Relaxed point defects in WS4B2 (P3m1)

Each is one defect in a periodic cell, named by the atoms that it adds and removes. Nearby atoms may have rearranged, and its site needn't be the most stable one. Unless it was free, the lattice is the bulk crystal's, which may come from another functional.

One interstitial W atom (B24S48W13, charge +2, atomic moments summing to 1.7 μB), loosely relaxed in r2SCAN+rVV10:
85
Lattice="9.3236 5.383 0 0 10.7659 0 0 0 13.0705" pbc="T T T"
W 1.569 2.697 0.028
W 4.663 2.705 0.022
W 3.099 5.394 0.03
W 6.202 5.424 0.038
W 9.318 5.394 0.046
W 1.538 8.075 0.02
W 4.646 8.091 0.025
W 7.736 8.078 0.037
W 3.107 10.802 0.031
W 6.213 10.78 0.03
W 9.319 10.77 0.02
W 7.773 13.456 0.019
S 3.116 1.814 1.623
S 1.547 4.498 1.613
S 4.654 4.496 1.616
S 7.765 4.495 1.609
S 3.096 7.188 1.613
S 6.197 7.198 1.631
S 9.321 7.187 1.612
S 1.554 9.878 1.609
S 4.658 9.886 1.615
S 7.769 9.885 1.615
S 6.216 12.574 1.61
S 9.319 12.563 1.612
S 0.001 10.757 4.812
S 1.57 2.692 4.861
S 0.001 5.376 4.904
S 3.109 5.372 4.883
S 6.2 5.383 4.859
S 1.555 8.045 4.856
S 4.663 8.065 4.9
S 7.756 8.074 4.862
S 3.126 10.767 4.856
S 6.218 10.756 4.882
S 4.661 13.447 4.901
S 7.77 13.429 4.858
B 0.004 1.793 5.624
B 1.569 9.851 5.616
B 7.763 15.235 5.619
B 1.563 4.477 5.708
B 4.661 4.481 5.707
B 0.004 7.179 5.714
B 3.109 7.161 5.705
B 6.227 7.163 5.712
B 4.669 9.863 5.705
B 7.768 9.86 5.709
B 3.103 12.545 5.712
B 6.222 12.544 5.706
B 0.005 1.814 7.312
B 1.584 9.84 7.3
B 7.747 15.221 7.304
B 1.565 4.468 7.406
B 4.668 4.486 7.404
B 0.002 7.116 7.427
B 3.099 7.165 7.403
B 6.164 7.199 7.424
B 4.66 9.87 7.403
B 7.765 9.851 7.406
B 6.23 12.546 7.404
B 3.161 12.58 7.426
S 7.816 6.237 8.138
S 1.516 11.614 8.145
S 0.006 3.555 8.209
S 3.124 3.584 8.246
S 1.56 6.26 8.246
S 4.657 6.275 8.244
S 0.01 9.024 8.15
S 3.094 8.971 8.202
S 6.21 8.967 8.245
S 7.775 11.642 8.246
S 4.677 11.657 8.245
S 6.241 14.353 8.204
W 9.311 5.419 10.018
S 3.112 1.814 11.504
S 1.557 4.495 11.512
S 4.655 4.505 11.519
S 7.716 4.488 11.51
S 3.105 7.179 11.513
S 6.2 7.197 11.511
S 9.311 7.222 11.516
S 1.601 9.861 11.506
S 4.664 9.887 11.52
S 7.759 9.876 11.516
S 6.211 12.564 11.509
S 9.319 12.559 11.5

One interstitial W atom (B24S48W13, charge +6), loosely relaxed in r2SCAN+rVV10:
85
Lattice="9.3236 5.383 0 0 10.7659 0 0 0 13.0705" pbc="T T T"
W 4.701 2.714 0.03
W 3.107 5.36 0.02
W 6.219 5.391 0.019
W 1.55 8.019 0.027
W 4.637 8.075 0.011
W 7.71 8.104 0.019
W 6.198 10.779 0.012
W 9.315 10.751 0.017
W 7.785 13.461 0.021
W 3.091 10.769 0.137
W 0.013 0.01 0.153
W 1.545 2.669 0.153
S 1.548 4.531 1.643
S 4.681 4.516 1.605
S 7.724 4.461 1.644
S 3.122 7.135 1.598
S 6.158 7.183 1.596
S 4.696 9.844 1.63
S 7.733 9.909 1.595
S 9.303 12.519 1.605
S 6.253 12.562 1.599
S 9.114 7.292 1.738
S 1.551 9.67 1.736
S 3.268 12.649 1.733
W 1.513 0.91 2.799
S 0.064 0.038 4.807
S 1.553 2.622 4.806
S 4.651 2.685 4.782
S 3.111 5.397 4.754
S 6.201 5.381 4.753
S 1.555 8.088 4.784
S 4.672 8.066 4.757
S 7.78 8.07 4.787
S 3.051 10.798 4.811
S 6.228 10.763 4.758
S 9.319 10.782 4.752
S 7.761 13.45 4.755
B 7.716 4.455 5.534
B 1.555 4.55 5.534
B 4.715 9.839 5.535
B 4.652 4.489 5.571
B 3.119 7.186 5.573
B 6.221 7.166 5.575
B 9.296 7.196 5.644
B 1.558 9.835 5.645
B 7.784 9.873 5.575
B 6.214 12.549 5.571
B 3.138 12.575 5.643
B 9.317 12.569 5.573
B 3.116 1.8 7.344
B 1.558 4.458 7.27
B 4.661 4.489 7.288
B -0.001 7.18 7.289
B 3.116 7.177 7.291
B 6.218 7.173 7.291
B 9.321 7.181 7.346
B 1.556 9.862 7.346
B 4.642 9.882 7.274
B 7.776 9.872 7.291
B 6.222 12.556 7.291
B 7.799 15.266 7.27
S 0.006 3.596 8.108
S 3.114 3.598 8.107
S 1.559 6.265 8.054
S 4.667 6.278 8.087
S 7.769 6.275 8.108
S 3.121 8.966 8.105
S 6.21 8.977 8.056
S 1.56 11.663 8.144
S 4.675 11.659 8.103
S 7.776 11.663 8.087
S 9.32 14.349 8.109
S 6.234 14.362 8.051
S 1.551 4.418 11.549
S 4.672 4.473 11.491
S 0.01 7.168 11.489
S 3.093 7.156 11.489
S 6.206 7.184 11.484
S 4.598 9.901 11.536
S 7.753 9.867 11.484
S 6.22 12.576 11.49
S 0.026 1.773 11.6
S 3.069 1.78 11.597
S 7.819 4.514 11.552
S 1.542 9.9 11.596

One interstitial W atom (B24S48W13, charge -2), loosely relaxed in r2SCAN+rVV10:
85
Lattice="9.3236 5.383 0 0 10.7659 0 0 0 13.0705" pbc="T T T"
W 1.583 2.628 0.039
W 0.027 5.367 0.026
W 3.143 5.376 0.043
W 6.247 5.397 0.042
W 7.768 8.038 0.043
W 1.593 8.057 0.02
W 4.679 8.062 0.025
W 0.049 10.738 0.03
W 3.139 10.738 0.019
W 6.234 10.736 0.042
W 4.687 13.436 0.025
W 7.84 13.457 0.039
S 0.013 1.751 1.613
S 1.583 4.454 1.604
S 4.694 4.459 1.616
S 0.038 7.151 1.622
S 3.139 7.169 1.628
S 6.231 7.166 1.625
S 4.681 9.842 1.628
S 1.577 9.854 1.601
S 7.805 9.853 1.617
S 3.147 12.538 1.622
S 6.256 12.548 1.604
S 7.814 15.258 1.612
S 1.533 2.717 4.832
S 3.075 5.396 4.828
S 6.17 5.402 4.811
S 9.289 5.403 4.792
S 1.513 8.079 4.82
S 4.622 8.097 4.821
S 7.73 8.105 4.811
S 3.083 10.799 4.82
S 6.188 10.788 4.828
S 7.738 13.464 4.832
S 4.623 2.703 4.86
S 9.294 10.794 4.86
B 7.732 4.504 5.613
B 3.076 7.189 5.646
B 6.189 7.193 5.65
B 9.29 7.202 5.613
B 1.534 9.881 5.602
B 4.637 9.891 5.646
B 3.063 1.804 5.693
B 1.53 4.503 5.668
B 4.629 4.506 5.66
B 7.737 9.887 5.661
B 6.19 12.574 5.668
B 9.294 12.596 5.693
B 7.726 4.51 7.297
B 3.073 7.191 7.339
B 6.168 7.206 7.339
B 9.282 7.204 7.297
B 1.538 9.879 7.284
B 4.633 9.892 7.339
B 3.088 1.819 7.402
B 1.528 4.502 7.363
B 4.629 4.511 7.355
B 7.732 9.885 7.356
B 6.189 12.575 7.363
B 9.292 12.567 7.402
S 7.783 6.273 8.148
S 3.078 8.989 8.133
S 1.426 0.852 8.183
S 3.086 3.609 8.195
S 6.198 3.614 8.16
S 1.533 6.296 8.19
S 4.637 6.303 8.168
S 6.184 8.983 8.168
S 9.293 8.976 8.161
S 4.639 11.675 8.19
S 7.742 11.675 8.196
S 9.299 14.49 8.183
W 0.141 10.688 10.136
S 1.792 9.728 11.291
S 0.021 1.821 11.434
S 7.761 15.217 11.436
S 1.593 4.452 11.537
S 4.692 4.474 11.526
S 3.142 7.145 11.505
S 0.041 7.16 11.499
S 6.238 7.162 11.505
S 7.791 9.847 11.527
S 4.702 9.85 11.503
S 3.139 12.531 11.5
S 6.263 12.54 11.537

One interstitial W atom (B24S48W13, charge -4, atomic moments summing to 1.3 μB), loosely relaxed in r2SCAN+rVV10:
85
Lattice="9.3236 5.383 0 0 10.7659 0 0 0 13.0705" pbc="T T T"
W 4.657 2.69 0.035
W 1.554 8.072 0.044
W 4.65 8.077 0.036
W 3.109 10.76 0.044
W 9.319 10.763 0.036
W 1.547 2.65 0.052
W 3.11 5.394 0.054
W 6.238 5.403 0.051
W 7.759 8.04 0.051
W 0.012 10.758 0.058
W 6.203 10.752 0.054
W 7.801 13.479 0.051
S 1.551 4.475 1.621
S 4.671 4.477 1.625
S 7.79 4.5 1.634
S 9.317 7.149 1.635
S 0.005 7.164 1.634
S 3.113 7.185 1.643
S 6.204 7.18 1.636
S 1.546 9.87 1.623
S 4.654 9.854 1.644
S 7.778 9.861 1.626
S 3.119 12.557 1.635
S 6.221 12.564 1.62
S 1.554 2.707 4.825
S 4.652 2.693 4.836
S 3.101 5.391 4.819
S 6.197 5.39 4.812
S 9.311 5.392 4.801
S 1.534 8.072 4.821
S 4.642 8.087 4.814
S 7.756 8.089 4.812
S 3.101 10.785 4.821
S 6.207 10.769 4.82
S 9.317 10.776 4.838
S 7.758 13.451 4.825
B 4.663 4.496 5.648
B 7.76 4.487 5.618
B 3.104 7.18 5.641
B 9.32 7.188 5.619
B 1.555 9.871 5.616
B 4.659 9.873 5.641
B 3.103 1.805 5.675
B 1.56 4.492 5.653
B 6.223 7.174 5.654
B 7.763 9.865 5.65
B 6.214 12.555 5.651
B 9.314 12.564 5.676
B 1.554 4.5 7.346
B 4.652 4.505 7.341
B 7.755 4.495 7.302
B 3.093 7.182 7.334
B 6.193 7.192 7.337
B 9.31 7.187 7.303
B 1.546 9.875 7.298
B 4.65 9.88 7.335
B 7.751 9.867 7.343
B 6.203 12.555 7.344
B 3.125 1.835 7.373
B 9.298 12.533 7.374
S 0.003 3.587 8.144
S 3.104 8.976 8.131
S 6.219 14.355 8.141
S 1.456 0.84 8.186
S 3.116 3.598 8.168
S 7.836 6.243 8.167
S 1.556 6.283 8.166
S 4.667 6.287 8.156
S 6.214 8.967 8.156
S 0.001 9.085 8.182
S 4.663 11.664 8.165
S 7.767 11.656 8.169
W 0.064 10.73 10.179
S 1.721 9.769 11.321
S 7.689 4.44 11.371
S 9.319 7.27 11.37
S 1.562 4.47 11.541
S 4.665 4.493 11.538
S 0.009 7.179 11.511
S 3.108 7.169 11.518
S 6.215 7.174 11.51
S 4.665 9.866 11.517
S 7.76 9.858 11.538
S 3.106 12.547 11.512
S 6.23 12.556 11.541

One interstitial W atom (B24S48W13, charge +3, atomic moments summing to 2.6 μB), loosely relaxed in r2SCAN+rVV10:
85
Lattice="9.3236 5.383 0 0 10.7659 0 0 0 13.0705" pbc="T T T"
W 1.577 2.691 0.025
W 4.672 2.706 0.024
W 3.105 5.388 0.031
W 6.201 5.418 0.027
W 9.319 5.39 0.03
W 1.533 8.061 0.026
W 4.643 8.091 0.024
W 7.737 8.078 0.027
W 3.112 10.799 0.025
W 6.212 10.774 0.031
W 9.321 10.758 0.024
W 7.786 13.444 0.027
S 3.119 1.808 1.621
S 1.553 4.484 1.614
S 4.664 4.497 1.617
S 7.77 4.495 1.6
S 3.097 7.184 1.617
S 6.2 7.192 1.624
S 9.32 7.18 1.6
S 1.547 9.878 1.6
S 4.654 9.883 1.617
S 7.766 9.87 1.616
S 6.221 12.57 1.615
S 9.323 12.552 1.622
S -0.001 10.761 4.816
S 1.569 2.695 4.861
S -0.001 5.379 4.905
S 3.108 5.378 4.885
S 6.199 5.387 4.862
S 1.553 8.052 4.862
S 4.661 8.069 4.904
S 7.753 8.078 4.862
S 3.123 10.77 4.862
S 6.215 10.761 4.885
S 7.769 13.434 4.862
S 4.661 13.452 4.905
B 0.002 1.798 5.62
B 1.565 9.858 5.62
B 7.763 15.241 5.621
B 1.563 4.48 5.708
B 4.66 4.486 5.709
B 0.002 7.181 5.712
B 3.107 7.165 5.708
B 6.225 7.167 5.712
B 4.668 9.868 5.708
B 7.764 9.863 5.709
B 3.102 12.55 5.711
B 6.221 12.548 5.709
B 0 1.829 7.308
B 1.589 9.843 7.309
B 7.736 15.226 7.309
B 1.566 4.47 7.407
B 4.666 4.494 7.407
B 0.002 7.092 7.426
B 3.095 7.168 7.407
B 6.147 7.213 7.425
B 4.659 9.877 7.407
B 7.76 9.854 7.407
B 3.179 12.595 7.425
B 6.231 12.55 7.407
S 7.811 6.252 8.132
S 0.004 9.012 8.135
S 1.518 11.634 8.132
S 0.004 3.561 8.21
S 3.094 8.976 8.21
S 6.237 14.358 8.211
S 3.124 3.59 8.251
S 1.559 6.259 8.251
S 4.653 6.281 8.251
S 6.206 8.973 8.251
S 7.773 11.642 8.251
S 4.679 11.663 8.251
W 0 0.003 9.99
S 3.128 1.814 11.502
S 1.562 4.495 11.515
S 4.651 4.499 11.514
S 7.706 4.46 11.504
S 3.103 7.172 11.516
S 6.19 7.198 11.504
S 9.318 7.251 11.502
S 1.608 9.843 11.504
S 4.668 9.884 11.515
S 7.757 9.881 11.515
S 9.321 12.542 11.502
S 6.216 12.557 11.515

One interstitial W atom (B24S48W13, charge +1, atomic moments summing to 0.8 μB), loosely relaxed in r2SCAN+rVV10:
85
Lattice="9.3236 5.383 0 0 10.7659 0 0 0 13.0705" pbc="T T T"
W 1.564 2.693 0.028
W 4.656 2.7 0.019
W 3.101 5.391 0.027
W 6.206 5.406 0.031
W 1.534 8.068 0.031
W 4.651 8.084 0.023
W 7.747 8.074 0.03
W 3.106 10.791 0.031
W 6.21 10.772 0.028
W 9.317 10.769 0.019
W 7.775 13.45 0.028
W 9.317 5.388 0.067
S 3.117 1.808 1.623
S 1.551 4.498 1.61
S 4.653 4.486 1.612
S 7.759 4.485 1.618
S 3.109 7.18 1.614
S 6.205 7.187 1.622
S 9.322 7.192 1.618
S 1.56 9.869 1.619
S 4.663 9.873 1.613
S 7.769 9.881 1.611
S 6.205 12.563 1.61
S 9.319 12.552 1.623
S 0 10.762 4.81
S 1.571 2.698 4.855
S 0 5.382 4.899
S 3.109 5.379 4.879
S 6.199 5.388 4.856
S 1.554 8.052 4.856
S 4.664 8.069 4.898
S 7.754 8.081 4.855
S 3.124 10.771 4.856
S 6.216 10.762 4.879
S 7.769 13.434 4.856
S 4.66 13.452 4.899
B 0.003 1.802 5.619
B 1.566 9.858 5.621
B 7.762 15.241 5.62
B 1.563 4.482 5.704
B 4.661 4.485 5.705
B 0.003 7.185 5.714
B 3.109 7.167 5.704
B 6.229 7.166 5.714
B 4.668 9.868 5.704
B 7.767 9.865 5.705
B 3.101 12.55 5.713
B 6.221 12.549 5.704
B 0.002 1.816 7.303
B 1.577 9.852 7.306
B 7.749 15.235 7.304
B 1.562 4.475 7.401
B 4.666 4.49 7.402
B 0.002 7.135 7.427
B 3.101 7.172 7.402
B 6.185 7.192 7.426
B 4.66 9.872 7.402
B 7.766 9.858 7.402
B 3.143 12.575 7.426
B 6.226 12.553 7.401
S 0.005 3.561 8.2
S 3.12 3.587 8.24
S 7.835 6.24 8.158
S 1.559 6.266 8.24
S 4.661 6.279 8.24
S 0.004 9.037 8.161
S 3.093 8.977 8.2
S 6.213 8.969 8.24
S 1.498 11.623 8.16
S 7.775 11.65 8.24
S 4.674 11.661 8.24
S 6.24 14.36 8.2
W 0.003 0.002 10.045
S 3.102 1.799 11.503
S 1.556 4.491 11.512
S 4.656 4.496 11.511
S 7.746 4.481 11.514
S 3.101 7.18 11.515
S 6.209 7.184 11.51
S 9.318 7.203 11.514
S 1.569 9.863 11.518
S 4.66 9.88 11.516
S 7.761 9.873 11.512
S 6.214 12.561 11.512
S 9.32 12.568 11.504

One interstitial W atom (B24S48W13, charge -1, atomic moments summing to 0.8 μB), loosely relaxed in r2SCAN+rVV10:
85
Lattice="9.3236 5.383 0 0 10.7659 0 0 0 13.0705" pbc="T T T"
W 1.589 2.654 0.019
W 0.02 5.369 0.014
W 3.134 5.372 0.031
W 6.238 5.398 0.028
W 7.764 8.046 0.029
W 1.571 8.052 0.014
W 4.679 8.062 0.017
W 6.235 10.746 0.031
W 3.134 10.76 0.014
W 4.681 13.443 0.014
W 7.819 13.443 0.019
S 0.019 1.746 1.581
S 1.574 4.463 1.599
S 4.69 4.464 1.607
S 0.026 7.153 1.612
S 3.132 7.168 1.612
S 6.229 7.168 1.615
S 1.567 9.86 1.584
S 4.68 9.85 1.612
S 7.8 9.853 1.608
S 3.141 12.548 1.613
S 6.243 12.552 1.598
S 7.82 15.257 1.581
S 1.542 2.714 4.832
S 3.082 5.395 4.842
S 6.176 5.402 4.824
S 9.297 5.398 4.791
S 1.525 8.073 4.825
S 7.733 8.099 4.824
S 3.095 10.792 4.825
S 6.193 10.782 4.842
S 7.744 13.456 4.832
S 4.631 2.702 4.869
S 4.637 8.089 4.855
S 9.299 10.787 4.87
B 7.737 4.495 5.607
B 9.3 7.201 5.607
B 1.543 9.876 5.6
B 3.071 1.8 5.694
B 1.537 4.5 5.675
B 4.635 4.503 5.672
B 3.083 7.185 5.666
B 6.204 7.185 5.679
B 4.643 9.887 5.665
B 7.742 9.884 5.673
B 6.195 12.569 5.675
B 9.301 12.591 5.694
B 7.731 4.494 7.291
B 9.297 7.207 7.291
B 1.549 9.872 7.281
B 3.099 1.816 7.405
B 1.536 4.497 7.371
B 4.636 4.507 7.368
B 3.079 7.189 7.361
B 6.177 7.2 7.381
B 4.637 9.889 7.36
B 7.74 9.88 7.368
B 6.197 12.57 7.371
B 9.3 12.558 7.406
S 1.444 0.854 8.165
S 3.092 3.604 8.205
S 6.209 3.61 8.167
S 1.537 6.29 8.203
S 4.641 6.297 8.194
S 7.818 6.253 8.155
S 3.077 8.99 8.156
S 6.192 8.983 8.194
S 9.303 8.968 8.168
S 4.646 11.674 8.203
S 7.749 11.672 8.206
S 9.307 14.473 8.165
W 0.072 10.726 10.093
S 0.016 1.848 11.432
S 1.708 9.777 11.358
S 7.733 15.209 11.432
S 1.586 4.468 11.516
S 4.683 4.478 11.511
S 0.029 7.162 11.489
S 3.133 7.152 11.504
S 6.231 7.166 11.494
S 4.694 9.856 11.504
S 7.784 9.852 11.512
S 3.133 12.54 11.488
S 6.245 12.538 11.516
W 0.049 10.737 13.056

One interstitial W atom (B24S48W13, charge -3, atomic moments summing to 2.1 μB), loosely relaxed in r2SCAN+rVV10:
85
Lattice="9.3236 5.383 0 0 10.7659 0 0 0 13.0705" pbc="T T T"
W 1.563 2.676 0.034
W 4.658 2.697 0.025
W 3.1 5.384 0.043
W 6.222 5.413 0.043
W 9.321 5.382 0.04
W 7.742 8.05 0.041
W 1.519 8.066 0.036
W 4.644 8.081 0.027
W 3.095 10.795 0.035
W 6.207 10.767 0.043
W 9.312 10.758 0.026
W 7.788 13.455 0.037
S 3.109 1.806 1.63
S 1.534 4.486 1.62
S 4.656 4.485 1.621
S 7.78 4.496 1.613
S 3.092 7.187 1.622
S 6.186 7.189 1.63
S 9.315 7.157 1.612
S 1.532 9.877 1.61
S 4.641 9.871 1.622
S 7.762 9.867 1.622
S 9.311 12.547 1.629
S 6.202 12.571 1.618
S 0.001 0.001 4.8
S 1.569 2.699 4.821
S 0.004 5.382 4.84
S 3.113 5.386 4.829
S 6.21 5.386 4.822
S 1.552 8.064 4.825
S 4.662 8.076 4.84
S 7.766 8.08 4.822
S 3.118 10.775 4.825
S 6.218 10.762 4.829
S 7.772 13.443 4.821
S 4.666 13.456 4.838
B 0.012 1.803 5.616
B 1.566 9.865 5.618
B 7.769 15.241 5.615
B 1.57 4.486 5.656
B 4.672 4.489 5.657
B 0.003 7.175 5.676
B 3.114 7.174 5.658
B 6.237 7.167 5.676
B 4.67 9.868 5.658
B 7.774 9.861 5.658
B 6.225 12.549 5.655
B 3.115 12.563 5.675
B 0.007 1.804 7.3
B 1.56 9.868 7.3
B 6.217 12.547 7.349
B 7.765 15.243 7.299
B 3.139 1.827 7.374
B 1.567 4.493 7.35
B 4.663 4.495 7.351
B 3.103 7.177 7.352
B 6.209 7.183 7.371
B 4.661 9.875 7.352
B 7.764 9.863 7.352
B 9.312 12.525 7.375
S 0.015 3.58 8.148
S 3.109 8.973 8.149
S 6.231 14.349 8.147
S 3.126 3.592 8.175
S 7.868 6.225 8.17
S 1.563 6.274 8.175
S 4.675 6.279 8.176
S 6.226 8.965 8.176
S 0.011 9.073 8.177
S 1.473 11.606 8.179
S 4.675 11.662 8.175
S 7.778 11.651 8.175
W 9.323 5.385 10.149
S 7.664 4.437 11.38
S 9.308 7.292 11.378
S 1.653 9.806 11.367
S 3.1 1.805 11.497
S 1.546 4.489 11.519
S 4.65 4.504 11.523
S 3.087 7.174 11.523
S 6.193 7.186 11.5
S 4.649 9.882 11.523
S 7.743 9.865 11.522
S 6.206 12.561 11.52
S 9.308 12.554 11.498

One interstitial B atom (B25S48W12, charge +1), loosely relaxed in r2SCAN+rVV10:
85
Lattice="9.3236 5.383 0 0 10.7659 0 0 0 13.0705" pbc="T T T"
W 1.568 2.67 0.027
W 4.679 2.705 0.019
W 3.107 5.383 0.018
W 6.222 5.411 0.025
W 1.525 8.071 0.023
W 4.643 8.083 0.011
W 7.747 8.053 0.023
W 9.317 10.748 0.018
W 3.097 10.795 0.022
W 6.216 10.767 0.018
W 7.798 13.456 0.026
W 9.319 5.389 0.134
S 3.11 1.805 1.607
S 1.551 4.478 1.604
S 4.662 4.502 1.607
S 7.752 4.485 1.645
S 3.086 7.185 1.602
S 6.198 7.188 1.609
S 9.315 7.192 1.642
S 1.556 9.869 1.639
S 4.645 9.883 1.6
S 7.758 9.859 1.607
S 6.223 12.567 1.604
S 9.317 12.555 1.607
S 4.661 8.075 4.85
S 1.557 2.69 4.852
S 0.002 5.379 4.85
S 3.11 5.382 4.853
S 6.217 5.382 4.852
S 1.555 8.072 4.853
S 7.771 8.073 4.852
S 0.002 10.764 4.856
S 3.11 10.765 4.853
S 6.218 10.764 4.853
S 4.666 13.457 4.85
S 7.772 13.455 4.852
B 0.004 1.792 5.673
B 1.558 4.483 5.673
B 4.667 4.484 5.673
B 0.004 7.172 5.67
B 3.112 7.175 5.673
B 6.217 7.177 5.669
B 1.559 9.866 5.673
B 4.666 9.867 5.673
B 7.774 9.866 5.673
B 3.115 12.56 5.67
B 6.22 12.558 5.673
B 7.774 15.249 5.673
B 0.004 1.794 7.37
B 1.56 4.484 7.37
B 4.666 4.484 7.37
B 0.004 7.169 7.366
B 3.111 7.174 7.371
B 6.215 7.178 7.365
B 1.56 9.865 7.37
B 4.667 9.868 7.371
B 7.773 9.866 7.37
B 3.117 12.561 7.366
B 6.22 12.557 7.37
B 7.772 15.248 7.37
S 0.007 3.587 8.19
S 3.116 3.586 8.191
S 1.56 6.276 8.191
S 4.668 6.277 8.191
S 7.769 6.281 8.182
S 0.007 8.961 8.182
S 3.116 8.968 8.19
S 6.221 8.969 8.191
S 1.567 11.663 8.182
S 4.669 11.661 8.191
S 7.777 11.659 8.191
S 6.221 14.35 8.19
B 9.32 5.387 11.029
S 7.744 4.478 11.375
S 9.317 7.206 11.374
S 1.57 9.86 11.373
S 3.125 1.815 11.498
S 1.55 4.475 11.511
S 4.665 4.499 11.506
S 3.086 7.181 11.506
S 6.187 7.192 11.491
S 4.647 9.885 11.507
S 7.758 9.858 11.506
S 9.315 12.535 11.496
S 6.222 12.569 11.51

One interstitial B atom (B25S48W12, charge +3), loosely relaxed in r2SCAN+rVV10:
85
Lattice="9.3236 5.383 0 0 10.7659 0 0 0 13.0705" pbc="T T T"
W 1.569 2.661 0.125
W 4.679 2.703 0.102
W 3.102 5.383 0.098
W 6.22 5.422 0.123
W 9.317 5.387 0.078
W 1.516 8.077 0.127
W 4.631 8.091 0.105
W 7.738 8.054 0.124
W 9.322 10.745 0.103
W 3.086 10.797 0.127
W 6.213 10.771 0.098
W 7.806 13.46 0.125
S 3.143 1.818 1.707
S 1.56 4.478 1.683
S 4.658 4.497 1.683
S 3.094 7.171 1.686
S 6.171 7.204 1.705
S 4.66 9.886 1.685
S 7.758 9.869 1.685
S 9.323 12.517 1.706
S 6.225 12.559 1.683
S 7.757 4.49 1.808
S 9.313 7.185 1.809
S 1.548 9.872 1.818
B 9.321 5.385 2.546
S 0.001 10.765 4.687
S 1.566 2.706 4.77
S 0.002 5.387 4.781
S 3.111 5.383 4.773
S 6.197 5.386 4.767
S 1.565 8.058 4.766
S 4.667 8.073 4.78
S 7.758 8.09 4.768
S 3.13 10.768 4.766
S 6.218 10.766 4.773
S 7.766 13.441 4.768
S 4.661 13.455 4.78
B 0.002 1.848 5.546
B 1.609 9.84 5.547
B 7.725 15.225 5.546
B 1.562 4.502 5.601
B 4.649 4.478 5.602
B 0.007 7.172 5.603
B 3.125 7.164 5.601
B 6.215 7.179 5.603
B 4.684 9.862 5.601
B 7.771 9.885 5.602
B 6.208 12.549 5.601
B 3.117 12.561 5.603
B 0.003 1.771 7.265
B 1.562 4.485 7.299
B 4.663 4.488 7.3
B 0.004 7.175 7.3
B 3.11 7.173 7.299
B 6.216 7.179 7.3
B 1.538 9.879 7.265
B 4.668 9.872 7.299
B 7.769 9.869 7.3
B 3.113 12.561 7.3
B 6.222 12.556 7.299
B 7.793 15.263 7.264
S 0.006 3.567 8.092
S 3.115 3.584 8.126
S 1.558 6.278 8.125
S 4.669 6.281 8.126
S 7.785 6.273 8.096
S 0.007 8.981 8.097
S 3.099 8.979 8.093
S 6.22 8.969 8.126
S 1.551 11.655 8.096
S 4.668 11.664 8.126
S 7.779 11.662 8.126
S 6.239 14.363 8.091
S 3.111 1.799 11.59
S 1.556 4.458 11.592
S 4.676 4.503 11.59
S 7.774 4.495 11.603
S -0.001 7.172 11.591
S 3.079 7.188 11.593
S 6.203 7.186 11.587
S 9.317 7.171 11.604
S 7.762 9.848 11.59
S 1.539 9.877 11.604
S 4.638 9.889 11.592
S 6.241 12.573 11.593

One interstitial B atom (B25S48W12, charge -1), loosely relaxed in r2SCAN+rVV10:
85
Lattice="9.3236 5.383 0 0 10.7659 0 0 0 13.0705" pbc="T T T"
W 1.545 2.62 0.042
W 3.101 5.31 0.033
W 6.209 5.311 0.023
W 4.652 8.005 0.032
W 7.76 8.005 0.034
W 6.205 10.696 0.024
W 9.311 10.694 0.034
W 4.653 13.389 0.034
W 7.761 13.388 0.032
W 1.544 7.98 0.078
W 3.099 10.693 0.052
W 9.316 16.074 0.051
S 1.546 4.418 1.617
S 4.661 4.418 1.612
S 3.118 7.094 1.634
S 6.207 7.104 1.609
S 9.313 7.109 1.626
S 4.661 9.798 1.62
S 7.755 9.8 1.612
S 3.105 12.494 1.627
S 6.209 12.488 1.611
S 9.298 12.478 1.634
S 7.756 15.181 1.62
S 1.547 9.793 1.65
S 1.559 2.782 4.702
S 4.703 2.778 4.698
S 0.002 5.455 4.744
S 3.115 5.456 4.747
S 7.734 8.161 4.696
S 0.027 0.06 4.848
S 6.245 5.449 4.772
S 4.655 8.136 4.786
S 6.192 10.833 4.773
S 7.781 13.516 4.784
S 1.557 8.196 4.913
S 3.085 10.828 4.852
B 3.15 1.915 5.528
B 9.293 7.297 5.522
B 7.784 4.541 5.624
B 1.561 4.55 5.559
B 4.685 4.55 5.564
B 3.125 7.223 5.611
B 6.23 7.245 5.582
B 4.658 9.926 5.626
B 7.76 9.932 5.564
B 6.211 12.628 5.584
B 9.318 12.604 5.609
B 1.559 10.024 5.817
B 0.045 1.927 7.195
B 3.075 1.936 7.203
B 4.678 4.546 7.264
B 7.78 4.529 7.319
B 1.56 4.554 7.259
B 3.153 7.181 7.294
B 6.26 7.219 7.28
B 4.66 9.916 7.321
B 7.766 9.926 7.263
B 6.181 12.603 7.283
B 9.286 12.561 7.292
B 1.555 9.865 7.594
B 1.56 1.377 7.71
S 6.207 3.631 8.109
S 0.003 3.671 8.058
S 3.128 3.676 8.059
S 1.562 6.313 8.098
S 4.713 6.303 8.095
S 7.834 6.348 8.08
S 6.241 9.015 8.106
S 4.612 11.737 8.083
S 7.737 11.683 8.094
S 3.177 8.899 8.155
S 9.268 14.278 8.156
S 1.556 11.075 9.122
S 1.545 4.409 11.521
S 4.653 4.413 11.513
S 0.001 7.104 11.53
S 3.091 7.105 11.53
S 6.208 7.11 11.513
S 9.316 7.103 11.532
S 4.642 9.801 11.517
S 7.762 9.796 11.513
S 3.103 12.487 11.532
S 6.209 12.494 11.513
S 7.776 15.184 11.515
S 1.549 9.74 11.597
